Relaxed crystal structures

K2BeSnTe4 (I-42m), relaxed in r2SCAN:
{"group": "I-42m", "cell": {"a": 8.658, "c": 6.975}, "sites": [["K", "4c", 0, 0.5, 0], ["Be", "2a", 0, 0, 0], ["Sn", "2b", 0, 0, 0.5], ["Te", "8i", 0.1626, 0.1626, 0.2249]]}

K2BeSnTe4 (I-42m), relaxed in PBE0:
{"group": "I-42m", "cell": {"a": 8.668, "c": 6.966}, "sites": [["K", "4c", 0, 0.5, 0], ["Be", "2a", 0, 0, 0], ["Sn", "2b", 0, 0, 0.5], ["Te", "8i", 0.161, 0.161, 0.2248]]}
